Relaxed structures from a DFT study of SiMe3F adsorbed on bare NiSi(010), in the setting Pnma, whose b is the shortest axis

They can include metastable forms and reference structures, such as a clean host or a free molecule. Learned potentials proposed many of the starting structures, and made any amorphous part.

A slab (C3FH9Ni40Si41), relaxed in vdW-DF2 with the first 32 atoms held:
94
Lattice="10.5823 0 0 0 11.5342 0 0 0 29.1088" pbc="T T F"
Si 4.347 0.486 5.198
Si 9.638 0.486 5.198
Si 1.701 2.396 5.198
Si 6.992 2.396 5.198
Ni 5.248 3.97 5.198
Ni 10.54 3.97 5.198
Ni 2.602 4.68 5.198
Ni 7.894 4.68 5.198
Si 4.347 6.254 5.198
Si 9.638 6.254 5.198
Si 1.701 8.164 5.198
Si 6.992 8.164 5.198
Ni 5.248 9.738 5.198
Ni 10.54 9.738 5.198
Ni 2.602 10.447 5.198
Ni 7.894 10.447 5.198
Ni 2.688 1.087 6.938
Ni 7.98 1.087 6.938
Ni 0.043 1.796 6.938
Ni 5.334 1.796 6.938
Si 3.59 3.37 6.938
Si 8.881 3.37 6.938
Si 0.944 5.28 6.938
Si 6.236 5.28 6.938
Ni 2.688 6.854 6.938
Ni 7.98 6.854 6.938
Ni 0.043 7.564 6.938
Ni 5.334 7.564 6.938
Si 3.59 9.138 6.938
Si 8.881 9.138 6.938
Si 0.944 11.048 6.938
Si 6.236 11.048 6.938
Si 1.67 2.41 8.643
Si 4.311 6.213 8.616
Si 9.603 6.201 8.622
Si 1.668 8.216 8.624
Si 6.954 8.206 8.615
Ni 2.613 10.446 8.649
Si 4.335 0.496 8.678
Si 9.586 0.485 8.654
Si 6.967 2.377 8.692
Ni 5.256 3.974 8.652
Ni 10.542 3.983 8.662
Ni 2.602 4.642 8.653
Ni 7.896 4.617 8.69
Ni 5.249 9.784 8.651
Ni 10.541 9.793 8.701
Ni 7.894 10.438 8.673
Si 6.219 5.345 10.335
Ni 2.662 6.914 10.315
Ni 7.936 6.883 10.299
Ni 0.013 7.505 10.314
Ni 5.295 7.527 10.301
Si 8.864 9.038 10.34
Ni 2.673 1.143 10.387
Ni 0.016 1.746 10.379
Si 3.638 3.328 10.395
Si 8.877 3.29 10.446
Si 0.97 5.345 10.354
Si 3.603 9.097 10.353
Si 0.987 11.115 10.427
Si 6.253 11.095 10.408
Ni 7.959 1.139 10.53
Ni 5.33 1.743 10.489
Ni 7.823 4.695 11.84
Ni 10.507 9.685 11.805
Ni 10.519 4.041 11.876
Ni 5.212 4.077 11.896
Ni 2.614 4.722 11.869
Ni 5.223 9.718 11.89
Ni 7.848 10.33 11.881
Ni 2.586 10.381 11.923
Si 1.698 2.6 11.998
Si 9.589 6.159 12.006
Si 1.691 8.238 12.037
Si 4.311 0.334 12.085
Si 9.604 0.277 12.058
Si 4.35 6.23 12.073
Si 6.959 8.197 12.064
Si 6.923 2.526 12.249
F 9.92 0.944 13.539
Si 6.949 2.135 14.649
H 6.238 11.26 14.792
H 4.438 2.262 14.922
H 8.004 11.387 14.879
H 9.337 2.836 15.031
H 5.151 3.879 15.001
C 7.067 0.318 15.187
H 8.242 4.221 15.174
C 5.295 2.834 15.289
C 8.362 3.158 15.4
H 7.016 0.276 16.281
H 5.287 2.784 16.383
H 8.352 3.041 16.489
